Relaxed structures: P4/nmm Ba2OTe(001) on F-43m AlP(110)

5 cells of Ba2OTe(001) on 6 of AlP(110), with [2-10] along [001]; the film is strained by +2.8% and −3.1% in the plane and +0.3% along its normal. The learned potential PET-MAD placed the film on the substrate, for up to three pairs of terminations. DFT then relaxed up to 6 Å on each side of the interface, with the rest of the substrate held and the rest of the film rigid, and the same atoms of each slab alone.

The interface (60 Al, 40 Ba, 20 O, 60 P and 20 Te atoms), relaxed in r2SCAN+rVV10:
200
Lattice="0 10.9272 0 -11.59 0 0 0 0 51.2" pbc="T T F"
P -7.732 1.223 6.893
P -3.868 1.223 6.893
P -0.005 1.223 6.893
P -7.732 6.686 6.893
P -3.868 6.686 6.893
P -0.005 6.686 6.893
Al -9.663 2.326 7.5
Al -5.799 2.326 7.5
Al -1.936 2.326 7.5
Al -9.663 7.79 7.5
Al -5.799 7.79 7.5
Al -1.936 7.79 7.5
Al -7.728 0.003 8.915
Al -3.864 0.003 8.915
Al -0.001 0.003 8.915
Al -7.728 5.467 8.915
Al -3.864 5.467 8.915
Al -0.001 5.467 8.915
P -9.66 4.099 9.01
P -5.797 4.099 9.01
P -1.934 4.099 9.01
P -9.66 9.562 9.01
P -5.797 9.562 9.01
P -1.934 9.562 9.01
P -7.727 1.342 10.908
P -3.863 1.342 10.908
P 0 1.342 10.908
Al -9.657 2.717 10.947
Al -5.794 2.717 10.947
Al -1.93 2.717 10.947
P -7.727 6.806 10.908
P -3.863 6.806 10.908
P 0 6.806 10.908
Al -9.657 8.181 10.947
Al -5.794 8.181 10.947
Al -1.93 8.181 10.947
Al -7.727 0 12.855
Al -3.863 0 12.855
Al 0 0 12.855
P -9.658 4.098 12.855
P -5.795 4.098 12.855
P -1.932 4.098 12.855
Al -7.727 5.464 12.855
Al -3.863 5.464 12.855
Al 0 5.464 12.855
P -9.658 9.561 12.855
P -5.795 9.561 12.855
P -1.932 9.561 12.855
P -7.727 1.366 14.787
P -3.863 1.366 14.787
P 0 1.366 14.787
Al -9.658 2.732 14.787
Al -5.795 2.732 14.787
Al -1.932 2.732 14.787
P -7.727 6.83 14.787
P -3.863 6.83 14.787
P 0 6.83 14.787
Al -9.658 8.195 14.787
Al -5.795 8.195 14.787
Al -1.932 8.195 14.787
Al -7.727 0 16.718
Al -3.863 0 16.718
Al 0 0 16.718
P -9.658 4.098 16.718
P -5.795 4.098 16.718
P -1.932 4.098 16.718
Al -7.727 5.464 16.718
Al -3.863 5.464 16.718
Al 0 5.464 16.718
P -9.658 9.561 16.718
P -5.795 9.561 16.718
P -1.932 9.561 16.718
P -7.727 1.366 18.65
P -3.863 1.366 18.65
P 0 1.366 18.65
Al -9.658 2.732 18.65
Al -5.795 2.732 18.65
Al -1.932 2.732 18.65
P -7.727 6.83 18.65
P -3.863 6.83 18.65
P 0 6.83 18.65
Al -9.658 8.195 18.65
Al -5.795 8.195 18.65
Al -1.932 8.195 18.65
Al -7.722 0 20.581
Al -3.854 0.007 20.619
P -9.656 4.075 20.608
P -5.8 4.06 20.61
P -1.941 4.067 20.599
Al -3.87 5.446 20.554
Al -0.008 5.442 20.559
Al -7.724 5.451 20.565
P -9.65 9.544 20.595
P -1.925 9.546 20.604
P -5.788 9.559 20.584
Al -11.582 10.922 20.558
P -11.566 1.405 22.487
P -0.02 6.834 22.488
P -7.715 6.856 22.491
P -3.865 6.857 22.477
P -7.721 1.343 22.569
P -3.859 1.305 22.614
Al -5.753 2.699 22.59
Al -1.963 2.695 22.559
Al -9.618 2.755 22.605
Al -9.681 8.192 22.564
Al -5.787 8.237 22.561
Al -1.944 8.241 22.614
Al -3.854 5.074 23.943
Al -0.039 10.498 23.898
Al -11.552 5.092 24.011
Al -7.649 5.113 24.022
Al -7.772 10.466 24.078
P -1.905 3.975 24.542
P -5.749 3.943 24.609
P -9.591 4.007 24.643
P -9.742 9.373 24.613
P -5.796 9.431 24.561
P -1.942 9.46 24.614
Al -3.874 10.845 24.596
Te -3.949 0.83 27.136
Ba -7.549 2.057 27.608
Ba -2.846 4.119 27.718
Ba -9.785 6.357 27.7
Ba -5.104 8.435 27.679
Ba -0.399 10.596 27.66
Te -10.996 3.019 28.188
Te -6.358 5.278 28.154
Te -1.649 7.332 28.15
Te -8.522 9.648 28.187
O -7.403 1.967 30.03
O -2.888 4.024 30.144
O -9.774 6.33 30.114
O -5.083 8.58 30.125
O -0.536 10.669 30.079
Ba -9.759 0.862 30.917
Ba -0.512 5.223 30.947
Ba -5.18 3.059 31.015
Ba -8.631 4.143 31.045
Ba -7.433 7.414 30.956
Ba -2.788 9.57 30.986
Ba -1.606 1.946 31.116
Ba -3.967 6.316 31.066
Ba -10.911 8.503 31.08
Ba -6.333 10.682 31.077
O -3.971 0.858 31.921
O -10.925 3.043 31.921
O -6.289 5.229 31.921
O -1.653 7.414 31.921
O -8.607 9.6 31.921
Te -7.441 1.95 34.015
Te -2.805 4.136 34.015
Te -9.759 6.321 34.015
Te -5.123 8.507 34.015
Te -0.487 10.692 34.015
Ba -3.969 0.859 34.364
Ba -10.923 3.044 34.364
Ba -6.287 5.23 34.364
Ba -1.651 7.415 34.364
Ba -8.605 9.6 34.364
Ba -7.45 1.951 37.696
Ba -2.814 4.137 37.696
Ba -9.768 6.322 37.696
Ba -5.132 8.508 37.696
Ba -0.496 10.693 37.696
Te -3.968 0.858 38.045
Te -10.922 3.043 38.045
Te -6.286 5.228 38.045
Te -1.65 7.414 38.045
Te -8.604 9.599 38.045
O -7.445 1.95 40.139
O -2.809 4.135 40.139
O -9.763 6.321 40.139
O -5.127 8.506 40.139
O -0.491 10.692 40.139
Ba -9.773 0.856 40.962
Ba -5.137 3.042 40.962
Ba -0.501 5.227 40.962
Ba -7.455 7.413 40.962
Ba -2.819 9.598 40.962
Ba -1.657 1.95 41.073
Ba -8.611 4.135 41.073
Ba -3.975 6.32 41.073
Ba -10.929 8.506 41.073
Ba -6.293 10.691 41.073
O -3.963 0.862 41.92
O -10.917 3.048 41.92
O -6.281 5.233 41.92
O -1.645 7.419 41.92
O -8.599 9.604 41.92
Te -7.434 1.954 43.987
Te -2.798 4.14 43.987
Te -9.752 6.325 43.987
Te -5.116 8.511 43.987
Te -0.48 10.696 43.987
Ba -3.962 0.862 44.304
Ba -10.916 3.048 44.304
Ba -6.28 5.233 44.304
Ba -1.644 7.419 44.304
Ba -8.598 9.604 44.304

The strained slab of P4/nmm Ba2OTe(001) alone (40 Ba, 20 O and 20 Te atoms), relaxed in r2SCAN+rVV10:
80
Lattice="0 10.9272 0 -11.59 0 0 0 0 30.24" pbc="T T F"
Ba -7.434 1.95 6.846
Ba -2.794 4.134 6.844
Ba -9.747 6.319 6.843
Ba -5.112 8.506 6.847
Ba -0.476 10.689 6.848
Te -3.952 0.856 7.164
Te -10.906 3.04 7.162
Te -6.268 5.227 7.159
Te -1.633 7.411 7.165
Te -8.588 9.597 7.162
O -7.432 1.951 9.233
O -2.795 4.138 9.23
O -9.747 6.32 9.229
O -5.116 8.506 9.233
O -0.477 10.692 9.234
Ba -9.754 0.857 10.074
Ba -5.114 3.041 10.072
Ba -0.477 5.229 10.072
Ba -7.429 7.415 10.069
Ba -2.795 9.599 10.076
Ba -1.64 1.952 10.194
Ba -8.592 4.136 10.196
Ba -3.954 6.322 10.196
Ba -10.906 8.505 10.195
Ba -6.275 10.691 10.196
O -3.956 0.854 11.015
O -10.91 3.039 11.015
O -6.274 5.225 11.015
O -1.638 7.41 11.015
O -8.592 9.596 11.015
Te -7.427 1.946 13.109
Te -2.791 4.132 13.109
Te -9.745 6.317 13.109
Te -5.109 8.503 13.109
Te -0.473 10.688 13.109
Ba -3.954 0.855 13.457
Ba -10.908 3.04 13.457
Ba -6.272 5.226 13.457
Ba -1.636 7.411 13.457
Ba -8.59 9.597 13.457
Ba -7.435 1.948 16.79
Ba -2.799 4.133 16.79
Ba -9.753 6.318 16.79
Ba -5.117 8.504 16.79
Ba -0.481 10.689 16.79
Te -3.954 0.854 17.139
Te -10.908 3.039 17.139
Te -6.272 5.224 17.139
Te -1.636 7.41 17.139
Te -8.59 9.595 17.139
O -7.43 1.946 19.233
O -2.794 4.131 19.233
O -9.748 6.317 19.233
O -5.112 8.502 19.233
O -0.476 10.688 19.233
Ba -9.758 0.852 20.056
Ba -5.122 3.038 20.056
Ba -0.486 5.223 20.056
Ba -7.44 7.409 20.056
Ba -2.804 9.594 20.056
Ba -1.642 1.946 20.166
Ba -8.596 4.131 20.166
Ba -3.96 6.317 20.166
Ba -10.914 8.502 20.166
Ba -6.278 10.687 20.166
O -3.948 0.858 21.014
O -10.902 3.044 21.014
O -6.266 5.229 21.014
O -1.63 7.415 21.014
O -8.584 9.6 21.014
Te -7.419 1.95 23.08
Te -2.783 4.136 23.08
Te -9.737 6.321 23.08
Te -5.101 8.507 23.08
Te -0.465 10.692 23.08
Ba -3.947 0.858 23.397
Ba -10.901 3.044 23.397
Ba -6.265 5.229 23.397
Ba -1.629 7.415 23.397
Ba -8.583 9.6 23.397
